Relaxed structures: Fm-3m BaO(100) on R-3 La4Ti3O12(0001)

5 cells of BaO(100) on 3 of La4Ti3O12(0001), with [001] along [1-210]; the film is strained by +4.5% and +0.6% in the plane and −1.3% along its normal. The learned potential PET-MAD placed the film on the substrate, for up to three pairs of terminations. DFT then relaxed up to 6 Å on each side of the interface, with the rest of the substrate held and the rest of the film rigid, and the same atoms of each slab alone.

The interface (35 Ba, 36 La, 143 O and 27 Ti atoms), relaxed in r2SCAN+rVV10:
241
Lattice="5.5496 0 0 -2.7748 14.4182 0 0 0 56" pbc="T T F"
O 3.93 0.423 6.548
O 1.173 1.196 6.549
La 0 3.211 6.519
O 3.224 3.193 6.549
O 1.155 5.229 6.548
O 3.948 6.003 6.549
O 0.45 7.999 6.549
La 2.775 8.017 6.519
O -1.62 10.035 6.548
O 1.173 10.809 6.549
O -2.325 12.806 6.549
La 0 12.823 6.519
Ti 2.774 1.603 7.329
Ti -0.001 6.41 7.329
Ti 2.774 11.216 7.329
La 5.548 0.001 8.456
La 2.773 4.807 8.456
La -0.001 9.613 8.456
O 4.365 2.112 8.668
O 1.534 2.727 8.662
O -0.358 4.768 8.659
O 1.59 6.918 8.668
O -1.24 7.533 8.662
O 2.417 9.574 8.659
O -1.185 11.724 8.668
O 1.534 12.339 8.662
O -0.358 14.38 8.659
Ti 0 3.204 9.8
Ti 2.775 8.01 9.8
Ti 0 12.816 9.8
O 1.22 4.294 10.846
O -1.555 9.1 10.846
O 1.22 13.906 10.846
O 0.339 1.615 10.854
O 4.009 3.713 10.857
O 3.113 6.421 10.854
O 1.234 8.519 10.857
O 0.339 11.227 10.854
O -1.54 13.325 10.857
La 2.775 1.602 10.953
La 0 6.408 10.953
La 2.775 11.214 10.953
Ti 0 0 12.136
Ti 2.775 4.806 12.136
Ti 0 9.612 12.136
O 1.602 0.502 12.952
O 4.314 1.136 12.952
O 2.409 3.168 12.952
O 4.377 5.308 12.952
O 1.539 5.942 12.952
O -0.366 7.974 12.952
O 1.602 10.114 12.952
O -1.236 10.748 12.952
O 2.409 12.78 12.952
La 0 3.204 13.254
La 2.775 8.01 13.254
La 0 12.816 13.254
La 2.775 1.602 14.952
La 0 6.408 14.952
La 2.775 11.214 14.952
O 0.366 1.638 15.254
O 4.01 3.67 15.254
O 1.173 4.304 15.254
O 3.141 6.444 15.254
O 1.235 8.476 15.254
O -1.602 9.11 15.254
O 0.366 11.25 15.254
O -1.539 13.282 15.254
O 1.173 13.916 15.254
Ti 0 0 16.07
Ti 2.775 4.806 16.07
Ti 0 9.612 16.07
La 0 3.204 17.253
La 2.775 8.01 17.253
La 0 12.816 17.253
O 1.549 0.525 17.37
O 4.321 1.079 17.37
O 2.455 3.202 17.37
O 4.324 5.331 17.37
O 1.546 5.885 17.37
O -0.32 8.008 17.37
O 1.549 10.137 17.37
O -1.229 10.691 17.37
O 2.454 12.814 17.37
Ti 2.775 1.602 18.45
Ti 0 6.408 18.45
Ti 2.775 11.214 18.45
O 3.095 0.002 19.53
O 1.229 2.125 19.53
O 4.001 2.679 19.53
O 0.32 4.808 19.53
O 4.004 6.931 19.53
O 1.226 7.486 19.53
O 3.095 9.614 19.53
O 1.229 11.737 19.53
O -1.549 12.292 19.53
La 0 0 19.647
La 2.775 4.806 19.647
La 0 9.612 19.647
Ti 0 3.204 20.83
Ti 2.775 8.01 20.83
Ti 0 12.816 20.83
O 5.183 1.566 21.646
O 1.602 3.706 21.646
O 4.314 4.34 21.646
O 2.409 6.372 21.646
O -1.173 8.512 21.646
O 1.539 9.146 21.646
O -0.366 11.178 21.646
O 1.602 13.318 21.646
O -1.236 13.953 21.646
La 2.775 1.602 21.948
La 0 6.408 21.948
La 2.775 11.214 21.948
La 0 0 23.646
La 2.775 4.806 23.646
La 0 9.612 23.646
O 3.141 0.036 23.948
O 1.236 2.068 23.948
O 3.948 2.702 23.948
O 0.366 4.842 23.948
O 4.01 6.874 23.948
O 1.173 7.508 23.948
O 3.141 9.648 23.948
O 1.236 11.68 23.948
O -1.602 12.314 23.948
Ti 0 3.204 24.764
Ti 2.775 8.01 24.764
Ti 0 12.816 24.764
La -0.004 6.392 25.934
La 2.761 11.236 25.94
La 2.775 1.604 25.993
O 5.221 1.579 26.035
O 4.239 4.306 25.984
O 1.522 9.078 26.03
O -0.341 11.192 26.026
O 2.418 6.412 26.09
O -1.252 8.508 26.073
O 1.536 13.33 26.079
O -1.23 13.894 26.084
O 1.478 3.746 26.154
Ti -0.006 0.054 27.146
Ti 2.807 4.764 27.135
Ti -0.003 9.63 27.088
O 1.236 10.673 28.122
O 3.99 0.517 28.209
O 3.187 3.217 28.244
O 4.043 5.902 28.16
O 0.322 8.04 28.225
O -1.552 10.125 28.184
O -2.458 12.842 28.25
O 1.205 1.109 28.264
La 2.764 8.03 28.268
La -0.005 12.822 28.35
O 1.333 5.382 28.386
La 0.075 3.211 28.629
Ti -0.03 6.472 29.494
Ti 2.757 11.166 29.489
Ti 2.86 1.62 29.653
O -1.359 7.479 30.331
O 2.397 9.573 30.32
O 1.434 12.167 30.282
O -0.419 4.899 30.424
O -1.28 11.672 30.379
O -0.353 14.395 30.383
O 4.466 1.92 30.462
O 1.801 2.869 30.487
La 2.779 5.139 30.505
La 0.001 9.576 30.491
La 2.799 14.163 30.484
O 1.341 7.071 30.562
Ba 2.806 8.503 32.637
Ba 0.018 12.751 32.591
O 2.848 13.305 32.578
O 0.017 9.23 32.724
O 2.886 5.851 32.797
Ba 0.059 6.017 32.947
Ba 2.852 3.169 33.272
O 2.805 0.669 33.604
O 0.255 3.663 33.569
Ba 0.034 1.052 33.671
O 2.813 9.032 35.54
Ba 0.046 9.271 35.57
O 0.042 6.39 35.822
Ba 2.829 6.361 35.849
Ba 2.825 12.035 35.752
O 2.883 3.489 35.932
O 0.048 11.975 35.876
O 0.053 0.208 36.043
Ba 0.066 3.713 36.033
Ba 2.825 0.342 36.054
Ba 0.057 0.547 38.614
O 2.832 0.547 38.614
O 0.057 3.43 38.614
Ba 2.832 3.43 38.614
Ba 0.057 6.314 38.614
O 2.832 6.314 38.614
O 0.057 9.198 38.614
Ba 2.832 9.198 38.614
Ba 0.057 12.081 38.614
O 2.832 12.081 38.614
O 0.057 0.547 41.336
Ba 2.832 0.547 41.336
Ba 0.057 3.43 41.336
O 2.832 3.43 41.336
O 0.057 6.314 41.336
Ba 2.832 6.314 41.336
Ba 0.057 9.198 41.336
O 2.832 9.198 41.336
O 0.057 12.081 41.336
Ba 2.832 12.081 41.336
Ba 0.057 0.547 44.058
O 2.832 0.547 44.058
O 0.057 3.43 44.058
Ba 2.832 3.43 44.058
Ba 0.057 6.314 44.058
O 2.832 6.314 44.058
O 0.057 9.198 44.058
Ba 2.832 9.198 44.058
Ba 0.057 12.081 44.058
O 2.832 12.081 44.058
O 0.052 0.553 46.846
Ba 2.827 0.581 46.796
O 2.826 3.437 46.846
Ba 0.053 3.465 46.796
O 0.052 6.32 46.846
Ba 2.827 6.349 46.796
Ba 0.053 9.232 46.796
O 2.826 9.204 46.846
O 0.051 12.088 46.846
Ba 2.827 12.116 46.796
O 2.82 0.281 49.349
O 0.045 3.165 49.349
O 2.82 6.049 49.349
O 0.045 8.932 49.349
O 2.82 11.816 49.349
Ba 0.056 0.618 49.48
Ba 2.831 3.502 49.48
Ba 0.056 6.385 49.48
Ba 2.831 9.269 49.48
Ba 0.056 12.153 49.48

The strained slab of Fm-3m BaO(100) alone (35 Ba and 35 O atoms), relaxed in r2SCAN+rVV10:
70
Lattice="5.5496 0 0 -2.7748 14.4182 0 0 0 30.24" pbc="T T F"
Ba 0.058 0.615 7.001
Ba 2.836 3.498 7
Ba 0.06 6.382 7
Ba 2.834 9.266 7
Ba 0.061 12.15 7.001
O 2.838 0.33 7.121
O 0.055 3.213 7.12
O 2.835 6.097 7.121
O 0.062 8.98 7.121
O 2.833 11.864 7.121
O 0.061 0.537 9.607
O 2.835 3.419 9.606
O 0.06 6.303 9.606
O 2.835 9.187 9.606
O 0.061 12.071 9.606
Ba 2.835 0.603 9.67
Ba 0.061 3.487 9.67
Ba 2.835 6.37 9.669
Ba 0.06 9.253 9.669
Ba 2.836 12.137 9.67
Ba 0.062 0.56 12.399
O 2.837 0.56 12.399
O 0.062 3.444 12.399
Ba 2.837 3.444 12.399
Ba 0.062 6.327 12.399
O 2.837 6.327 12.399
O 0.062 9.211 12.399
Ba 2.837 9.211 12.399
Ba 0.062 12.095 12.399
O 2.837 12.095 12.399
O 0.062 0.56 15.12
Ba 2.837 0.56 15.12
Ba 0.062 3.444 15.12
O 2.837 3.444 15.12
O 0.062 6.327 15.12
Ba 2.837 6.327 15.12
Ba 0.062 9.211 15.12
O 2.837 9.211 15.12
O 0.062 12.095 15.12
Ba 2.837 12.095 15.12
Ba 0.062 0.56 17.842
O 2.837 0.56 17.842
O 0.062 3.444 17.842
Ba 2.837 3.444 17.842
Ba 0.062 6.327 17.842
O 2.837 6.327 17.842
O 0.062 9.211 17.842
Ba 2.837 9.211 17.842
Ba 0.062 12.095 17.842
O 2.837 12.095 17.842
O 0.056 0.566 20.63
Ba 2.832 0.595 20.58
O 2.831 3.45 20.63
Ba 0.057 3.478 20.58
O 0.056 6.334 20.63
Ba 2.832 6.362 20.58
Ba 0.057 9.246 20.58
O 2.831 9.217 20.63
O 0.056 12.101 20.63
Ba 2.832 12.129 20.58
O 2.825 0.295 23.133
O 0.05 3.178 23.133
O 2.825 6.062 23.133
O 0.05 8.946 23.133
O 2.825 11.829 23.133
Ba 0.061 0.631 23.264
Ba 2.836 3.515 23.264
Ba 0.061 6.399 23.264
Ba 2.836 9.282 23.264
Ba 0.061 12.166 23.264
